Rb2CuVCl6 (P-3m1)

This crystal was built from Rb2CuMnCl6 (P-3m1; itself a constructed crystal) by replacing Mn by V.

VASP relaxed the cell in r2SCAN, with PBE PAW potentials (Cl, V_sv, Cu, Rb_sv), a 500 eV cutoff, Gaussian smearing of 0.1 eV. That geometry also served for the hybrid HSE06 (VASP) and PBEsol+SOC (VASP). A copy was also relaxed with PBEsol (GPAW).

Computing times, on virtual CPUs of a shared Intel Xeon server
Method | k-points | One run
r2SCAN (VASP) | 5×5×5 | not given
r2SCAN (GPAW) | 5×5×5 | 4.1 min on 8 CPUs
PBEsol (GPAW) | 5×5×5 | 2.6 min on 8 CPUs
PBEsol+SOC (VASP) | 5×5×5 | not given
HSE06 (VASP) | 3×3×3 | not given
PBEsol+DMFT (w2dynamics) | 6×6×6 | not given
One run is the wall time to compute the 10-atom cell from scratch, at fixed geometry with those k-points, plus any analysis of its bands, orbitals and charges, which differs between methods. DMFT's k-points and times are for primitive cells, which can have fewer atoms, and one run covers its bands and all the iterations of its loop.

The density of states is a broadened average over interpolated bands, and can be 20% or more from the value at the Fermi level itself. The spins were started parallel, and another order may lie lower.

Property | r2SCAN | HSE06 | PBEsol | PBEsol+SOC
Band gap (eV) | 0.06 | 1.67 | 0.00 | 0.00
Formation energy (eV/atom) | −1.707 | n/a | −1.455 | n/a
Spin moment per atom (μB) | 0.20 | 0.20 | 0.20 | 0.20
Volume per atom (Å³) | 25.12 | n/a | 24.22 | n/a
Density of states at E_F (states/eV per atom) | n/a | n/a | 0.64 | 0.65

The r2SCAN gap is so narrow that the bands may be crossed or inverted. Dynamical mean-field theory (PBEsol+DMFT in w2dynamics; U = 5.8 eV and J = 0.64 eV on V d; a static U of 4 eV on Cl p) describes the paramagnet at 600 K. Such results depend on U and J, and some true Mott insulators stay metals. The paramagnet is a bad metal with frozen moments, and no quasiparticles at the Fermi level. It has unscreened d moments of up to 3.0 μB.

At 0 K, the machine-learned potential MACE-MPA-0 finds almost no stiffness against one strain.

The crystal is trigonal (P-3m1). Its primitive cell in extended XYZ format, in Å:
10
Lattice="7.046 0 0 -3.523 6.1021 0 0 0 5.8434" pbc="T T T"
Cl -1.818 5.117 4.305
Cl 5.341 0.985 1.538
Cl 0 1.969 4.305
Cl 3.523 4.133 1.538
Cl 1.818 5.117 4.305
Cl 1.705 0.985 1.538
V 0 0 2.922
Cu 0 0 0
Rb 0 4.068 1.446
Rb 3.523 2.034 4.397